Relaxed surfaces of SbS2Li7 (Imm2)

Miller indices refer to the conventional cell with roughly a = 4.3 Å, b = 6.0 Å, c = 12.7 Å. A slab's termination, or an adsorbate's site, needn't be the most stable one. Unless it was free, the lattice is the bulk crystal's, which may come from another functional.

A (013) slab (21 Li, 6 S and 3 Sb atoms), relaxed in r2SCAN+rVV10 with the first 10 atoms held:
30
Lattice="4.2514 0 0 2.1257 11.1006 0 0 0 23.9559" pbc="T T F"
Li 2.126 8.547 10.639
Li 2.126 1.157 10.867
Li 4.251 4.98 11.083
S 4.251 2.505 11.618
S 2.126 6.05 11.835
Sb 4.251 9.736 11.856
Li 4.251 0.171 12.585
Li 2.126 3.653 12.649
Li 4.251 7.109 12.603
Li 2.126 8.693 13.316
Li 2.126 3.42 7.206
Li 4.251 7.582 7.505
Li 2.126 11.078 7.745
Sb 4.251 4.857 8.212
S 2.126 8.738 8.21
S 2.126 1.167 8.414
Li 2.126 6.388 8.817
Li 4.251 2.276 9.08
Li 4.251 9.852 9.085
Li 2.126 3.912 9.731
Li 4.251 2.824 13.954
Li 2.126 5.852 14.342
Li 2.126 0.642 14.607
Li 4.251 9.383 14.691
S 4.251 7.097 15.206
S 2.126 10.492 15.268
Sb 2.126 3.233 15.505
Li 4.251 4.835 16.086
Li 2.126 8.171 16.087
Li 4.251 1.592 16.365

A (100) slab (35 Li, 10 S and 5 Sb atoms), relaxed in r2SCAN+rVV10:
50
Lattice="6.0234 0 0 0 12.8984 0 0 0 22.7828" pbc="T T F"
Sb 0 0.112 6.921
Li 1.462 2.324 7.074
Li 4.561 2.324 7.074
S 0 8.553 7.286
Li 1.285 10.751 7.328
Li 4.738 10.751 7.328
Li 1.212 6.273 7.359
Li 4.811 6.273 7.359
S 0 4.226 7.464
Li 3.012 8.565 7.498
Li 1.641 12.812 9.144
Li 4.383 12.812 9.144
Li 0 1.941 9.229
S 3.012 2.224 9.23
S 3.012 10.488 9.197
Li 1.526 4.24 9.338
Li 4.497 4.24 9.338
Sb 3.012 6.527 9.276
Li 1.257 8.635 9.345
Li 4.767 8.635 9.345
Sb 0 0.105 11.391
Li 1.715 2.196 11.391
Li 4.308 2.196 11.391
S 0 4.113 11.391
Li 1.307 6.218 11.391
Li 4.717 6.218 11.391
Li 3.012 8.368 11.391
S 0 8.664 11.391
Li 1.472 10.778 11.391
Li 4.551 10.778 11.391
Li 1.526 4.24 13.445
Li 4.497 4.24 13.445
Li 1.257 8.635 13.438
Li 4.767 8.635 13.438
Sb 3.012 6.527 13.507
Li 0 1.941 13.554
S 3.012 2.224 13.553
S 3.012 10.488 13.586
Li 1.641 12.812 13.639
Li 4.383 12.812 13.639
S 0 4.226 15.319
Li 3.012 8.565 15.285
Li 1.212 6.273 15.423
Li 4.811 6.273 15.423
S 0 8.553 15.496
Li 1.285 10.751 15.455
Li 4.738 10.751 15.455
Li 1.462 2.324 15.709
Li 4.561 2.324 15.709
Sb 0 0.112 15.862

A (110) slab (42 Li, 12 S and 6 Sb atoms), relaxed in r2SCAN+rVV10 with the first 22 atoms held:
60
Lattice="7.4284 0 0 -0.1112 12.8015 0 0 0 24.7001" pbc="T T F"
Li 2.27 0.114 10.613
Li 5.929 6.515 10.613
Li 3.864 2.218 11.368
Li 0.094 8.619 11.368
Li 7.378 4.244 11.498
Li 3.608 10.645 11.498
Li 3.432 6.366 11.579
Li 7.091 12.767 11.579
S 4.799 0.08 12.35
Sb 1.32 2.069 12.35
S 4.994 4.215 12.35
S 1.03 6.481 12.35
Sb 4.979 8.47 12.35
S 1.225 10.616 12.35
Li 2.348 4.469 13.121
Li 6.006 10.87 13.121
Li 6.179 2.147 13.203
Li 2.409 8.547 13.203
Li 6.141 6.202 13.332
Li 2.372 12.603 13.332
Li 3.487 2.243 14.087
Li 7.146 8.643 14.087
Li 1.147 10.604 7.589
Li 6.418 6.426 7.941
Li 2.728 0.246 7.973
Li 6.075 2.377 8.211
Li 2.409 4.167 8.223
Li 5.783 10.66 8.253
Sb 0.049 0.018 8.595
Sb 3.801 6.394 8.689
Li 2.386 8.579 8.69
S -0.011 8.69 8.857
S 3.71 2.119 9.002
S 7.361 4.402 9.046
S 3.394 10.834 8.966
Li 1.135 2.345 9.649
Li 4.881 8.703 9.662
Li 4.959 0.096 9.757
Li 4.886 4.179 9.808
Li 1.285 6.272 9.802
Li 0.934 10.635 10.01
Li 0.735 2.81 14.883
Li 4.988 4.373 14.946
Li 1.231 6.384 14.95
Li 1.371 10.604 14.898
Li 0.163 0.331 14.97
Li 4.759 8.515 15.036
Li 4.79 12.779 15.004
S 5.963 2.16 15.557
S 6.218 6.524 15.726
S 2.365 8.532 15.67
S 2.461 12.68 15.78
Sb 6.28 10.712 15.99
Sb 2.489 4.259 16.101
Li 3.589 10.579 16.414
Li 3.768 6.567 16.453
Li 3.794 1.973 16.726
Li 7.23 4.547 16.692
Li 0.123 8.369 16.712
Li 0.754 12.067 17.28

A (001) slab (28 Li, 8 S and 4 Sb atoms), relaxed in r2SCAN+rVV10 with the first 16 atoms held:
40
Lattice="4.2514 0 0 0 12.0467 0 0 0 27.1882" pbc="T T F"
Sb 0 0 11.464
Sb 0 6.023 11.464
Li 2.126 0 13.259
Li 2.126 6.023 13.259
Li 0 1.704 13.599
S 2.126 3.012 13.589
Li 0 4.32 13.599
Li 0 7.727 13.599
S 2.126 9.035 13.589
Li 0 10.343 13.599
S 0 0 15.472
S 0 6.023 15.472
Li 2.126 1.533 15.644
Li 2.126 4.49 15.644
Li 2.126 7.557 15.644
Li 2.126 10.513 15.644
S 0 0 7.226
Li 2.126 1.324 7.286
Li 2.126 10.723 7.286
Li 0 1.462 9.109
S 2.126 2.97 9.114
S 2.126 9.076 9.114
Li 0 10.584 9.109
Li 0 4.181 9.264
Li 0 7.865 9.264
Li 2.126 1.602 11.059
Li 2.126 4.355 11.1
Li 2.126 7.692 11.1
Li 2.126 10.445 11.059
Li 0 4.592 17.374
Li 0 7.455 17.374
Li 0 1.36 17.566
Li 0 10.687 17.566
Sb 2.126 3.185 18.079
Sb 2.126 8.862 18.079
Li 2.126 1.158 19.695
Li 0 2.94 19.676
Li 0 9.107 19.676
Li 2.126 10.889 19.695
S 0 0 19.788
